Relaxed point defects in Sc2AsS (R-3m)

Each is one defect in a periodic cell, named by the atoms that it adds and removes. Nearby atoms may have rearranged, and its site needn't be the most stable one. Unless it was free, the lattice is the bulk crystal's, which may come from another functional.

One interstitial H atom (As16HS16Sc32), relaxed in PBEsol with the lattice free:
65
Lattice="-7.4825 -4.32 -6.0988 0 -8.6401 6.0988 -7.4825 4.32 6.0988" pbc="T T T"
Sc -7.491 -6.339 -4.511
Sc -9.234 -3.321 -4.511
Sc -5.748 -3.321 -4.511
H -7.491 -4.327 -3.785
S -3.781 -2.185 -3.08
Sc -7.491 -4.327 -1.746
As -7.491 -6.449 -0.064
As -9.329 -3.265 -0.064
As -5.653 -3.265 -0.064
Sc -3.759 -8.652 1.529
Sc -7.491 -8.594 1.506
Sc -9.359 -5.405 1.518
Sc -5.623 -5.405 1.518
Sc -1.879 -5.396 1.529
Sc -11.187 -2.193 1.506
Sc -7.491 -2.17 1.518
Sc -3.795 -2.193 1.506
Sc -9.37 1.068 1.529
Sc -5.611 1.068 1.529
S -9.365 -7.552 3.03
S -5.617 -7.552 3.03
S -11.221 -4.337 3.03
S -7.491 -4.327 3.018
S -3.761 -4.337 3.03
S -0.008 -4.291 3.019
S -9.347 -1.091 3.03
S -5.635 -1.091 3.03
S -3.718 2.135 3.019
S -7.491 -10.635 3.07
S -12.954 -1.172 3.07
S -2.028 -1.172 3.07
Sc -11.238 -6.49 4.531
Sc -7.491 -6.477 4.529
Sc -3.744 -6.49 4.531
Sc -9.353 -3.252 4.529
Sc -5.629 -3.252 4.529
Sc -7.491 0 4.531
Sc -9.381 -9.695 4.556
Sc -5.6 -9.695 4.556
Sc -13.086 -3.28 4.556
Sc -1.896 -3.28 4.556
Sc -11.195 -0.005 4.556
Sc -3.787 -0.005 4.556
As -11.271 -8.636 6.103
As -7.491 -8.635 6.086
As -3.711 -8.636 6.103
As -13.112 -5.446 6.103
As -9.369 -5.411 6.082
As -5.613 -5.411 6.082
As -1.869 -5.446 6.103
As -11.222 -2.173 6.086
As -7.491 -2.158 6.082
As -3.76 -2.173 6.086
As -9.333 1.101 6.103
As -5.649 1.101 6.103
Sc -7.491 -4.327 7.623
Sc -3.741 -4.332 7.628
Sc -5.62 -1.076 7.628
S -7.491 -6.492 9.115
S -9.366 -3.244 9.115
S -5.615 -3.244 9.115
Sc -9.386 -5.421 10.589
Sc -5.596 -5.421 10.589
Sc -7.491 -2.138 10.589
As -7.491 -4.327 12.041
